Relaxed surfaces of AlGa3N4 (Cmc21)

Miller indices refer to the conventional cell with roughly a = 6.3 Å, b = 10.9 Å, c = 5.1 Å. A slab's termination, or an adsorbate's site, needn't be the most stable one. Unless it was free, the lattice is the bulk crystal's, which may come from another functional.

A (010) slab (4 Al, 12 Ga and 16 N atoms), relaxed in r2SCAN+rVV10:
32
Lattice="5.1284 0 0 0 6.3152 0 0 0 23.0445" pbc="T T F"
N 1.931 1.623 7.015
N 1.931 4.692 7.015
Ga 0.139 1.596 7.234
Ga 0.139 4.719 7.234
Ga 2.525 0 7.756
N 4.463 0 7.841
Al 2.53 3.158 7.816
N 4.426 3.158 7.927
Ga 0.001 0 9.743
N 1.934 0 9.69
N 1.885 3.158 9.666
Al 5.126 3.158 9.743
Ga 2.544 1.586 10.582
N 4.501 1.611 10.595
Ga 2.544 4.729 10.582
N 4.501 4.704 10.595
N 1.937 1.546 12.45
N 1.937 4.769 12.45
Ga 5.108 1.571 12.463
Ga 5.108 4.744 12.463
Al 2.562 0 13.302
Ga 2.565 3.158 13.301
N 4.449 0 13.379
N 4.498 3.158 13.355
N 1.862 0 15.118
Al 5.094 0 15.228
N 1.899 3.158 15.203
Ga 5.09 3.158 15.289
Ga 2.703 1.561 15.811
Ga 2.703 4.754 15.811
N 4.495 1.534 16.03
N 4.495 4.781 16.03

A (110) slab (4 Al, 12 Ga and 16 N atoms), relaxed in r2SCAN+rVV10 with the first 16 atoms held:
32
Lattice="5.1284 0 0 0 6.3134 0 0 0 23.0902" pbc="T T F"
Ga 2.564 2.368 9.689
N 4.517 2.367 9.66
Ga 2.564 5.53 9.698
N 4.506 5.529 9.699
Ga 0 0.794 10.623
N 1.942 3.946 10.613
Ga 5.128 3.945 10.613
N 1.953 0.795 10.652
Al 2.561 0.785 12.439
Ga 2.564 3.958 12.442
N 4.459 0.757 12.455
N 4.517 3.983 12.457
N 1.953 2.338 13.323
Ga 0 2.363 13.338
Al 5.126 5.535 13.341
N 1.894 5.564 13.325
N 4.485 0.827 7.015
N 4.417 3.908 7.036
Ga 2.688 0.803 7.195
Al 2.668 3.939 7.219
N 1.849 2.398 7.811
Al 5.077 2.38 7.793
N 1.899 5.503 7.806
Ga 5.071 5.514 7.768
N 4.472 2.369 15.224
Ga 2.538 5.534 15.245
N 4.486 5.53 15.155
Ga 2.534 2.367 15.264
Ga 0.153 3.956 15.85
Ga 0.155 0.787 15.861
N 1.946 0.789 16.107
N 1.945 3.955 16.081

A (100) slab (8 Al, 24 Ga and 32 N atoms), relaxed in r2SCAN+rVV10 with the first 32 atoms held:
64
Lattice="5.1284 0 0 0 10.934 0 0 0 25.0279" pbc="T T F"
Ga 2.564 0.915 10.128
N 4.506 0.914 10.128
N 1.894 4.597 10.128
Al 5.126 4.565 10.128
N 4.459 6.337 10.128
Al 2.561 6.37 10.128
N 1.942 10.02 10.128
Ga 5.128 10.019 10.128
Ga 0 1.819 11.717
N 1.953 1.805 11.743
Ga 2.564 3.648 11.695
N 4.517 3.662 11.67
Ga 0 7.286 11.695
N 1.953 7.272 11.67
Ga 2.564 9.115 11.717
N 4.517 9.129 11.743
Al 2.561 0.902 13.285
N 4.459 0.87 13.285
N 1.942 4.553 13.285
Ga 5.128 4.552 13.285
Ga 2.564 6.382 13.285
N 4.506 6.381 13.285
Al 5.126 10.032 13.285
N 1.894 10.064 13.285
N 1.953 1.805 14.828
N 4.517 9.129 14.828
Ga 0 1.819 14.853
Ga 2.564 3.648 14.875
N 4.517 3.662 14.9
Ga 0 7.286 14.875
N 1.953 7.272 14.9
Ga 2.564 9.115 14.853
N 1.925 4.527 6.917
N 4.49 6.407 6.917
N 4.418 0.864 6.995
N 1.854 10.07 6.995
Ga 0.117 4.73 7.144
Ga 2.681 6.204 7.144
Al 2.653 0.73 7.182
Al 0.089 10.204 7.182
N 1.936 1.823 8.501
Ga 5.111 1.834 8.486
Ga 2.554 3.647 8.507
Ga 5.118 7.287 8.507
Ga 2.547 9.1 8.486
N 4.5 9.111 8.501
N 4.505 3.67 8.566
N 1.941 7.264 8.566
N 1.876 4.603 16.45
N 4.44 6.331 16.45
Ga 2.553 0.91 16.498
N 4.492 0.908 16.472
Al 5.111 4.578 16.48
Al 2.547 6.356 16.48
N 1.927 10.026 16.472
Ga 5.117 10.024 16.498
Ga 0.109 2.017 17.842
Ga 2.666 3.511 17.825
Ga 0.102 7.423 17.825
Ga 2.673 8.918 17.842
N 4.481 3.696 17.983
N 1.917 7.238 17.983
N 1.919 1.832 18.053
N 4.484 9.102 18.053

A (130) slab (8 Al, 24 Ga and 32 N atoms), relaxed in r2SCAN+rVV10:
64
Lattice="5.1284 0 0 0 10.9372 0 0 0 25.0552" pbc="T T F"
N 4.483 0.462 6.977
N 1.92 2.329 6.952
N 1.911 7.709 6.99
N 4.416 5.894 7.076
Ga 2.673 0.654 7.19
Ga 0.11 2.139 7.182
Al 2.652 6.088 7.231
Ga 0.099 7.549 7.191
Ga 2.553 3.219 8.53
N 1.876 5.031 8.549
Al 5.108 5.005 8.542
Ga 2.545 8.686 8.505
Ga 5.115 10.487 8.539
N 4.5 3.231 8.578
N 4.486 8.673 8.553
N 1.934 10.518 8.602
N 1.947 2.249 10.148
N 4.513 5.9 10.13
N 1.937 7.766 10.146
N 4.45 0.43 10.195
Al 2.553 0.458 10.18
Ga 5.121 2.261 10.173
Ga 2.559 5.932 10.172
Ga 5.119 7.751 10.168
Ga 2.554 3.197 11.726
N 4.498 3.195 11.739
Ga 5.12 5.025 11.747
Ga 2.553 8.675 11.732
N 4.507 8.701 11.742
N 1.883 10.506 11.703
Al 5.116 10.488 11.724
N 1.944 5.042 11.775
N 4.508 0.436 13.28
Ga 2.556 0.452 13.308
N 1.933 2.283 13.316
Ga 5.119 2.281 13.329
Al 2.551 5.927 13.331
N 1.943 7.714 13.313
Ga 5.117 7.74 13.323
N 4.447 5.909 13.353
Ga 2.556 3.217 14.882
N 4.511 3.229 14.908
N 1.886 5.048 14.86
Al 5.117 5.02 14.876
N 4.501 8.649 14.909
Ga 2.555 8.664 14.887
N 1.949 10.515 14.925
Ga 5.123 10.483 14.883
N 4.44 0.447 16.506
Al 2.544 0.473 16.513
N 1.936 2.247 16.477
Ga 5.117 2.259 16.525
Ga 2.551 5.928 16.517
N 4.498 5.897 16.453
N 1.922 7.742 16.502
Ga 5.11 7.729 16.55
Al 0.088 10.327 17.824
Ga 2.675 3.339 17.873
Ga 0.109 4.824 17.865
Ga 2.663 8.866 17.864
N 1.852 10.521 17.979
N 4.484 3.148 18.103
N 1.919 5.016 18.078
N 4.475 8.706 18.065
